Relaxed point defects in Th7Co4Ge2Si7 (Pm)

Each is one defect in a periodic cell, named by the atoms that it adds and removes. Nearby atoms may have rearranged, and its site needn't be the most stable one. Unless it was free, the lattice is the bulk crystal's, which may come from another functional.

One interstitial He atom (Co16Ge8HeSi28Th28), relaxed in r2SCAN with the lattice free:
81
Lattice="-0.0001 -8.1991 0 -10.752 -0.0002 0.0011 0.0023 20.4977 -18.6875" pbc="T T T"
Th -8.394 14.359 -18.18
Th -8.342 18.459 -18.165
Si -6.107 12.31 -17.734
Si -6.107 16.41 -17.734
Co -3.796 12.313 -17.386
Co -3.795 16.397 -17.386
Th -1.67 14.359 -16.892
Th -1.708 18.459 -16.853
Ge -10.07 12.315 -16.552
Ge -10.07 16.405 -16.552
Co -7.716 12.301 -16.009
Co -7.715 16.408 -16.01
Th -5.402 10.261 -15.599
Th -5.403 14.361 -15.603
Si -3.177 12.313 -15.116
Si -3.177 16.408 -15.116
Si -0.783 8.21 -14.581
Si -0.783 12.308 -14.581
Th -9.21 10.259 -14.254
Th -9.212 14.359 -14.253
Si -6.841 8.212 -13.847
Si -6.841 12.31 -13.847
Co -4.565 8.193 -13.23
Co -4.565 12.318 -13.229
Th -2.326 6.16 -12.881
Th -2.331 10.26 -12.883
Co -10.744 8.21 -12.453
Co -10.744 12.317 -12.453
Si -8.51 8.209 -12.071
Si -8.51 12.309 -12.071
Th -6.057 6.16 -11.672
Th -6.06 10.26 -11.673
Si -3.836 4.111 -11.032
Si -3.836 8.211 -11.032
Si -1.47 4.109 -10.722
Si -1.47 8.21 -10.722
Th -9.969 6.16 -10.239
Th -9.968 10.26 -10.242
Ge -7.541 4.11 -9.82
Ge -7.54 8.211 -9.82
Th -3.025 2.061 -8.837
Th -3.021 6.16 -8.836
Si -0.751 4.111 -8.395
Si -0.751 8.212 -8.395
Co -9.19 4.105 -8.052
Co -9.189 8.209 -8.053
Th -7.054 2.061 -7.546
Th -7.053 6.16 -7.546
Ge -4.708 0.01 -7.227
Ge -4.708 4.111 -7.227
Co -2.358 0.02 -6.673
Co -2.358 4.095 -6.673
Th -0.021 2.062 -6.271
Th -0.022 6.162 -6.275
Si -8.549 0.01 -5.783
Si -8.549 4.113 -5.783
Si -6.161 0.009 -5.248
Si -6.161 4.111 -5.248
Th -3.836 -2.039 -4.926
Th -3.84 2.06 -4.922
Si -1.467 0.013 -4.524
Si -1.467 4.11 -4.524
Co -9.945 0.002 -3.898
Co -9.945 4.113 -3.898
Th -7.701 -2.039 -3.547
Th -7.701 2.061 -3.546
Co -5.37 -4.093 -3.12
Co -5.37 0.021 -3.12
Si -3.137 -4.089 -2.739
Si -3.137 0.009 -2.739
Th -0.694 -2.039 -2.385
Th -0.68 2.06 -2.337
Si -9.206 -4.092 -1.699
Si -9.205 0.015 -1.699
Si -6.838 -4.087 -1.381
Si -6.838 0.008 -1.382
Th -4.588 -6.138 -0.905
Th -4.583 -2.039 -0.897
Ge -2.17 -4.096 -0.484
Ge -2.17 0.019 -0.484
He -0.009 -2.035 0.002
